Relaxed structures: amorphous Si76Y24 oxynitride with 25% N

A learned potential made each cell by melting and quenching, and DFT then relaxed it at 0 K.

A cell of the glass, with its volume free (N15O47Si28Y9), relaxed in r2SCAN+rVV10:
99
Lattice="11.0329 0 0 0 11.0329 0 0 0 11.0329" pbc="T T T"
O 8.619 3.558 0.154
O 4.323 5.347 0.246
Si 2.748 5.812 0.223
Si 10.054 10.235 0.188
Si 7.322 9.304 0.284
O 7.074 1.544 0.465
O 2.452 1.358 0.644
N 9.743 0.877 0.69
Y 5.517 7.071 0.706
Y 0.693 2.919 1.098
O 2.182 4.519 1.07
O 9.15 5.975 1.144
O 7.696 7.998 1.127
O 6.282 3.779 1.163
Y 3.974 3.316 1.294
O 2.814 7.133 1.271
Si 8.207 0.889 1.406
O 10.527 9.328 1.38
O 7.34 10.464 1.657
O 4.654 0.163 2.004
Si 8.265 6.871 2.15
O 6.838 6.031 2.338
O 10.16 3.386 2.403
Si 6.472 4.469 2.673
Si 5.804 10.322 2.712
Y 2.699 0.255 2.793
N 5.613 8.664 2.847
Si 2.434 7.378 2.881
O 8.298 1.514 2.979
O 2.262 2.519 3.004
N 4.954 4.22 3.223
O 0.924 7.249 3.25
O 3.011 8.942 3.277
Si 9.075 3.017 3.453
O 7.752 3.94 3.505
O 8.942 7.355 3.458
Y 10.478 8.839 3.626
N 3.73 6.698 3.872
Si 4.441 8.274 3.96
N 6.156 0.125 4.122
O 1.064 10.735 4.151
Si 7.734 0.451 4.442
Si 4.265 5.16 4.427
Si 2.568 2.738 4.621
N 8.986 10.406 4.586
O 3.551 1.463 4.921
O 9.673 2.842 4.913
O 3.067 4.234 5.015
O 1.237 2.696 5.549
O 5.353 5.417 5.647
O 4.591 8.799 5.555
Si 0.778 10.576 5.736
O 0.058 9.118 5.922
N 7.764 1.183 6.013
Y 5.244 0.632 6.121
Si 10.778 2.396 6.05
Si 9.122 11.002 6.205
N 10.705 0.727 6.345
O 2.158 10.504 6.651
Si 4.368 8.22 7.086
Si 5.642 5.626 7.215
O 3.039 7.298 7.235
O 10.276 3.322 7.3
O 5.466 2.351 7.476
O 5.577 7.231 7.523
N 8.817 10.041 7.522
Y 7.938 2.822 7.563
O 7.193 5.187 7.635
O 0.529 6.552 7.8
Y 10.265 8.45 7.87
N 4.192 9.6 8.145
O 4.678 4.734 8.162
Si 2.502 10.108 8.19
O 8.503 7.405 8.268
Si 1.921 7.132 8.437
O 1.586 8.802 8.691
O 6.504 10.82 8.684
Si 4.944 3.227 8.769
Y 0.428 4.534 8.836
Si 7.848 6.137 8.912
Si 8.16 10.763 8.857
N 8.759 1.341 9.039
O 2.299 0.414 9.061
O 9.183 5.214 9.395
O 6.475 3.292 9.544
Si 5.26 10.096 9.482
N 2.156 6.131 9.734
Si 10.174 1.258 9.94
O 0.238 2.415 9.907
N 3.787 2.731 9.861
O 10.902 10.747 9.893
Si 3.195 1.198 10.198
O 6.879 6.173 10.168
O 4.437 0.161 10.31
N 8.568 9.842 10.346
N 5.849 9.017 10.615
Si 7.112 3.075 10.997
O 11.004 4.692 10.966
Si 9.445 4.943 11.02

A cell of the glass, with its volume free (N17O48Si30Y9), relaxed in r2SCAN+rVV10:
104
Lattice="11.1112 0 0 0 11.1112 0 0 0 11.1112" pbc="T T T"
O 6.927 1.491 0.112
Y 11.069 9.496 0.107
O 1.159 0.198 0.302
O 9.442 1.447 0.435
Si 7.779 6.313 0.421
Si 2.664 0.775 0.562
O 1.25 6.528 0.641
N 8.693 10.162 0.63
O 6.054 9.538 0.824
Si 0.514 5.097 0.922
O 3.624 7.789 0.949
O 3.731 10.753 0.92
O 7.892 4.857 1.033
O 1.655 3.935 1.275
Si 7.525 9.219 1.431
Y 6.43 3.399 1.543
N 5.082 5.424 1.534
O 7.776 7.571 1.523
O 2.821 1.759 1.848
O 0.224 1.993 2.199
O 10.716 5.194 2.238
Si 4.338 6.786 2.169
O 10.95 9.629 2.216
Si 1.642 2.735 2.39
Y 9.739 0.511 2.522
Y 5.149 10.555 2.792
O 6.135 1.468 2.884
O 2.955 6.263 2.893
O 7.379 9.646 3.013
O 5.152 7.824 3.114
O 2.149 8.85 3.489
Si 0.489 8.904 3.482
O 7.215 3.667 3.71
Si 10.512 5.812 3.739
N 0.384 7.227 3.735
Si 2.106 7.209 3.849
O 1.977 3.142 3.892
N 8.896 5.971 4.08
Y 7.125 7.561 4.129
N 8.591 1.461 4.162
Si 6.965 2.031 4.205
O 10.965 9.787 4.664
Si 7.945 4.767 4.782
O 0.235 4.856 4.808
N 4.503 10.86 4.993
Si 0.948 3.447 5.114
O 10.961 2.27 5.254
O 2.705 6.948 5.311
Si 9.353 2.114 5.507
N 6.726 5.705 5.495
N 6.19 2.024 5.666
O 6.384 8.796 5.838
N 8.75 3.695 5.952
Si 5.062 0.962 6.144
Si 5.024 9.663 6.08
O 4.443 4.31 6.181
Si 10.978 9.597 6.279
O 1.906 3.414 6.413
Si 5.777 5.116 6.697
Si 2.583 7.802 6.655
O 0.402 11.063 6.726
O 9.071 1.118 6.798
O 3.854 8.786 6.79
O 9.509 9.213 6.759
Si 3.392 3.416 7.029
N 1.095 8.544 6.971
O 5.66 10.824 7.164
N 4.034 1.865 7.457
Si 8.357 4.047 7.557
Y 7.63 9.707 7.637
O 6.716 4.136 7.73
N 5.235 6.218 7.927
O 2.553 6.693 7.852
O 9.226 5.245 8.203
Si 0.661 0.163 8.294
Si 9.274 1.357 8.399
O 3.282 4.218 8.435
O 7.935 7.403 8.368
O 2.268 0.031 8.517
Si 3.686 5.787 8.567
O 8.552 2.837 8.659
Si 0.852 8.365 8.669
Si 3.46 1.049 8.897
N 10.888 1.436 8.882
Si 6.343 7.138 8.903
O 10.712 7.346 8.867
O 5.926 8.706 8.924
Si 9.284 6.633 9.001
O 0.082 9.86 9.008
N 8.18 0.325 9.196
Y 6.267 2.176 9.231
O 4.783 0.366 9.515
N 1.936 8.38 9.999
N 3.662 6.048 10.225
O 2.832 1.758 10.296
N 6.424 6.417 10.438
O 5.483 3.821 10.545
Y 4.527 9.437 10.454
O 9.078 6.715 10.605
O 10.906 4.493 10.75
Si 8.231 0.509 10.915
Y 0.142 2.403 10.874
Si 5.108 5.378 10.971
Si 2.548 7.124 10.966

A cell of the glass, with its volume free (N15O47Si28Y9), relaxed in r2SCAN+rVV10:
99
Lattice="10.7521 0 0 0 10.7521 0 0 0 10.7521" pbc="T T T"
Si 3.791 1.102 0.187
Si 4.939 9.096 0.324
O 1.14 2.961 0.531
O 9.471 3.995 0.543
O 3.477 8.424 0.539
O 2.437 0.41 0.743
O 5.629 4.136 0.669
N 7.897 10.124 0.694
Si 4.467 5.301 1.094
O 9.633 7.998 1.058
O 7.242 2.067 1.164
Si 0.476 7.61 1.234
Si 10.545 3.142 1.448
O 3.147 4.299 1.366
O 4.69 1.651 1.469
Si 5.857 2.761 1.651
O 10.125 1.662 1.8
O 1.192 9.003 1.759
N 5.329 9.548 1.907
Si 6.968 9.508 2.119
Y 0.931 0.398 2.416
N 4.588 6.215 2.481
O 0.645 6.608 2.49
O 0.119 4.078 2.703
Y 3.291 8.639 2.69
O 7.101 7.753 2.887
O 5.77 3.35 3.149
Si 10.679 5.493 3.444
O 7.632 10.257 3.379
Si 5.694 6.948 3.472
O 2.105 2.14 3.776
Y 3.52 3.891 3.813
N 9.088 5.79 3.896
O 2.763 10.372 3.855
O 9.118 2.358 4.231
O 10.742 0.089 4.311
O 4.781 8.087 4.337
Y 7.686 3.831 4.447
Si 8.069 7.022 4.386
O 1.114 5.289 4.627
Si 2.724 0.97 4.718
N 6.561 6.073 4.687
Si 9.767 1.123 4.97
O 4.205 1.637 5.034
Si 7.536 9.907 4.976
N 8.102 8.384 5.382
O 4.249 5.022 5.451
N 5.903 10.224 5.518
O 8.476 0.307 5.663
O 10.65 7.402 5.681
Si 1.007 6.309 5.897
Si 4.981 8.817 5.856
Si 5.391 1.065 6.003
O 6.553 2.175 6.015
Si 5.494 5.814 6.096
O 2.422 7.097 6.079
O 2.072 0.77 6.198
O 10.405 1.741 6.421
O 8.447 3.97 6.487
O 5.382 7.418 6.641
O 3.614 9.242 6.629
Si 1.114 1.61 7.156
O 0.75 5.536 7.299
Si 2.515 8.201 7.264
Y 9.637 8.389 7.257
Y 8.226 1.848 7.449
O 1.738 3.087 7.369
N 6.092 5.111 7.51
O 4.825 1.018 7.556
Si 7.816 4.909 7.654
O 8.438 6.404 7.694
O 1.191 8.921 7.836
O 9.321 10.593 8.02
O 6.155 9.526 8.112
Si 1.068 4.291 8.25
O 3.094 7.443 8.629
Y 6.634 7.502 8.635
O 0.884 0.927 8.654
Si 5.55 0.1 8.76
O 10.434 3.664 8.8
Y 5.502 3.382 9.019
N 7.799 3.879 9.036
Si 10.164 0.459 9.225
N 6.638 1.251 9.378
O 8.627 8.343 9.359
N 2.114 4.782 9.486
Si 9.193 3.402 9.823
Si 2.55 6.42 9.847
N 9.166 1.646 9.936
N 3.578 2.494 10.004
N 4.457 10.475 10.042
Y 1.965 9.422 10.074
O 10.428 10.021 10.343
O 4.08 6.006 10.447
O 5.989 8.031 10.533
N 1.257 7.215 10.559
Si 7.693 1.01 10.726
Si 2.498 3.58 10.688
Si 9.051 9.048 10.719

A cell of the glass, with its volume free (N15O45Si27Y9), relaxed in r2SCAN+rVV10:
96
Lattice="10.7636 0 0 0 10.7636 0 0 0 10.7636" pbc="T T T"
Si 3.516 10.542 0.312
Si 6.928 4.477 0.472
Y 9.794 3.579 0.593
O 0.792 2.574 0.811
Y 4.048 7.011 0.883
O 5.622 3.779 1.054
O 6.35 7.876 1.051
O 3.232 3.083 1.217
N 4.13 9.269 1.226
Si 8.098 10.49 1.182
O 2.459 0.567 1.344
O 8.115 5.072 1.348
O 0.15 5.857 1.258
O 6.471 10.611 1.323
O 8.745 1.22 1.731
Si 2.006 2.065 1.703
Si 5.681 9.263 1.822
Si 4.428 3.781 2.145
Y 8.394 7.262 2.17
O 8.543 9.398 2.25
O 2.407 7.186 2.44
N 4.254 5.367 2.586
Si 0.856 6.557 2.595
N 10.532 7.685 3.094
O 10 3.975 3.169
Si 8.378 1.59 3.311
N 1.804 2.439 3.392
N 4.632 2.65 3.454
N 7.507 3.113 3.467
N 1.498 5.275 3.55
N 5.686 9.002 3.505
Si 3.076 5.996 3.574
N 7.047 0.724 3.934
Si 0.747 3.801 3.882
O 8.222 5.94 3.961
Si 6.18 2.249 4.139
Si 8.55 4.336 4.078
O 10.7 10.332 4.232
O 9.641 1.729 4.315
Si 0.172 8.748 4.291
Si 3.223 2.193 4.373
Si 6.647 9.929 4.498
O 3.518 6.709 4.932
O 1.685 8.639 4.869
Y 3.864 8.851 4.915
O 3.659 0.703 5.029
O 7.785 8.978 5.193
Si 10.347 0.701 5.374
O 0.54 3.755 5.477
O 5.787 2.18 5.735
O 8.688 4.222 5.671
O 10.08 8.233 5.716
O 2.941 2.969 5.785
O 5.652 10.24 5.853
Si 4.896 0.9 6.166
O 0.878 1.342 6.167
Y 8.637 6.221 6.274
Si 8.887 9.284 6.365
Si 1.439 2.857 6.49
N 9.347 0.084 6.552
Y 1.37 7.67 6.812
O 10.677 5.889 7.196
O 3.424 8.639 7.16
O 4.475 1.066 7.701
O 6.92 6.337 7.694
O 8.512 8.615 7.781
N 1.448 3.445 8.069
O 7.265 3.773 8.14
Si 0.818 4.998 8.219
O 2.177 6.04 8.159
O 0.593 9.078 8.207
N 4.642 4.624 8.3
Si 6.262 5.039 8.412
Si 4.022 8.876 8.668
O 6.831 1.249 8.862
Si 3.624 5.794 8.926
N 5.537 9.576 8.883
Y 9.682 10.756 8.86
Si 5.372 0.485 9.048
O 9.339 2.182 9.12
Si 7.778 2.542 9.051
O 4.286 7.282 9.245
Y 7.217 8.08 9.503
Y 3.397 3.008 9.617
O 0.003 5.215 9.675
Si 1.205 9.22 9.722
N 2.845 9.598 9.705
O 6.527 5.527 10.042
N 4.373 1.054 10.285
O 3.19 5.257 10.395
O 1.054 7.667 10.359
O 8.286 10.056 10.39
O 0.328 10.341 10.42
O 7.661 3.169 10.578
Si 10.61 6.621 10.581
O 9.13 7.218 10.599

A cell of the glass, with its volume free (N15O45Si27Y9), relaxed in r2SCAN+rVV10:
96
Lattice="10.8489 0 0 0 10.8489 0 0 0 10.8489" pbc="T T T"
Si 3.457 9.011 0.043
N 4.709 7.894 0.188
N 4.991 1.798 0.533
Si 0.825 8.004 0.627
O 3.622 10.541 0.58
Si 8.086 4.018 0.681
Y 3.288 5.899 0.673
O 0.841 6.388 0.679
O 9.344 3.055 0.751
O 7.544 8.216 0.775
Si 5.152 3.402 0.96
O 2.393 8.261 1.011
N 8.515 5.667 1.065
O 6.78 3.551 1.587
O 0.036 9.05 1.585
Si 4.441 0.675 1.658
N 4.048 4.154 1.962
Y 5.932 8.256 2.211
O 5.507 10.456 2.294
O 4.537 6.569 2.653
Si 8.672 6.144 2.756
Si 0.129 9.835 3.005
O 1.209 0.178 3.09
N 3.681 1.222 3.052
O 10.118 6.832 3.093
Si 4.411 5.078 3.344
O 7.494 7.128 3.317
O 9.471 10.326 3.359
Si 2.221 1.242 3.832
O 8.548 4.918 3.805
Y 7.382 3.143 3.927
O 7.14 0.875 3.994
O 0.694 8.776 4.114
O 1.272 2.501 4.195
O 5.693 4.584 4.244
N 9.385 2.059 4.345
O 3.019 5.249 4.264
O 5.169 8.822 4.307
Si 8.726 0.529 4.378
Y 5.131 0.188 4.468
Si 10.663 7.474 4.488
Si 10.773 2.468 5.153
O 9.336 8.057 5.255
O 2.78 0.858 5.401
O 2.908 7.683 5.381
Si 2.361 6.114 5.453
N 0.662 6.374 5.47
Y 7.472 6.483 5.476
Si 4.452 8.079 5.507
O 10.704 3.922 5.808
O 5.206 6.682 5.982
N 8.648 10.733 5.975
O 4.547 2.527 6.255
O 7.122 2.426 6.418
O 0.206 1.506 6.492
Si 10.53 5.345 6.483
Si 8.948 9.08 6.542
O 9.013 5.717 6.723
O 4.632 9.108 6.748
Si 3.137 1.809 6.752
N 7.386 8.405 6.819
N 3.022 5.45 6.943
Si 7.732 0.927 7.018
O 6.243 0.106 7.078
Si 5.779 2.983 7.265
Si 4.624 5.852 7.309
Si 6.155 9.335 7.369
N 2.106 2.917 7.557
N 5.817 4.676 7.72
N 10.19 8.947 7.681
O 3.321 0.598 7.804
O 0.564 5.336 7.89
Si 0.608 2.092 8.017
Y 1.58 9.813 7.992
Si 2.06 4.563 8.077
O 8.246 1.125 8.479
O 4.571 6.913 8.533
O 5.607 2.281 8.664
O 0.731 0.673 8.878
N 10.554 3.039 9.02
O 5.931 9.195 9.008
Si 9.91 8.757 9.331
Y 4.768 0.528 9.445
Si 6.343 4.887 9.403
O 3.145 9.321 9.356
Si 5.557 7.675 9.62
O 2.255 4.855 9.665
N 6.793 6.509 9.72
O 7.651 4.057 9.926
O 9.371 7.227 9.853
O 0.639 8.556 9.926
Y 9.602 1.28 10.09
Y 10.669 4.896 10.071
O 9.271 9.961 10.133
O 5.147 4.489 10.486
Si 8.049 6.971 10.812

A cell of the glass, with its volume free (N16O46Si29Y8), relaxed in r2SCAN+rVV10:
99
Lattice="10.8078 0 0 0 10.8078 0 0 0 10.8078" pbc="T T T"
Y 0.037 2.862 0.051
O 8.052 9.909 0.077
Si 7.447 8.395 0.203
O 8.138 2.82 0.381
N 8.82 7.368 0.463
Si 4.338 0.243 0.6
N 10.167 4.901 0.699
Si 9.37 10.55 0.694
O 10.567 9.463 0.875
O 5.639 4.423 0.98
Si 10.106 8.014 1.43
O 2.936 0.35 1.468
N 5.776 0.473 1.481
O 0.64 7.117 1.494
N 6.402 8.452 1.544
O 1.761 4.69 1.671
Si 0.366 5.54 1.842
O 0.793 2.076 1.936
Y 6.542 2.548 1.99
Y 5.972 6.386 2.208
O 9.234 0.22 2.257
Si 2.275 1.502 2.389
Si 6.158 9.887 2.449
N 3.447 2.665 2.742
Si 2.923 4.238 2.7
O 4.102 5.363 2.82
N 9.44 8.164 2.99
O 7.805 5.937 3.064
O 8.325 2.893 3.374
O 4.834 9.831 3.417
Si 9.066 9.756 3.439
N 10.573 5.608 3.507
O 7.443 10.009 3.588
Si 9.088 6.606 3.749
O 1.717 0.869 3.834
Y 10.134 1.8 3.887
O 4.385 7.404 3.851
O 2.253 9.116 3.867
O 6.049 2.572 4.294
N 2.407 4.706 4.293
Si 3.854 8.89 4.256
Si 3.647 6.001 4.458
N 10.332 10.242 4.533
Si 1.256 10.251 4.487
Si 0.754 4.831 4.668
Si 7.551 3.006 4.84
O 0.252 3.334 5.061
Y 4.048 2.861 5.167
O 4.851 5.211 5.254
O 8.787 7.017 5.29
O 7.367 4.548 5.403
O 2.829 6.849 5.61
O 4.018 9.214 5.833
N 8.584 2.166 5.89
O 4.182 0.952 6.107
O 1.718 10.452 6.061
O 0.688 5.493 6.158
Si 6.087 4.978 6.321
Si 3.314 10.467 6.569
Si 1.858 6.461 6.842
Y 10.215 9.324 6.796
O 5.522 3.573 6.923
Si 8.309 6.736 6.874
Y 10.278 3.774 7.189
N 6.563 6.377 7.219
O 9.128 5.454 7.349
Si 8.524 1.447 7.436
N 1.088 7.807 7.41
O 8.642 8.16 7.516
N 10.02 0.704 7.693
O 7.162 0.731 7.845
O 2.686 5.383 7.792
N 3.029 2.535 7.976
Y 5.34 1.735 8.073
N 3.329 10.484 8.273
O 4.53 8.054 8.412
O 8.63 2.837 8.565
Si 5.842 7.107 8.645
Si 2.518 3.997 8.677
Si 2.767 1.207 9.025
O 0.905 3.903 9.013
Si 0.819 7.989 9.044
Si 10.786 0.327 9.145
O 0.023 9.473 9.055
Si 3.58 9.059 9.277
O 6.167 3.433 9.512
O 10.693 6.777 9.598
O 6.834 7.975 9.576
N 1.306 1.105 9.749
O 5.328 5.947 9.666
Si 7.817 3.567 9.812
O 8.237 5.145 9.776
O 2.245 8.263 9.795
O 3.516 4.169 10.02
O 4.107 1.333 10.14
Si 5.086 4.489 10.267
O 9.785 0.847 10.427
Si 9.476 6.013 10.456
O 4.29 9.612 10.627
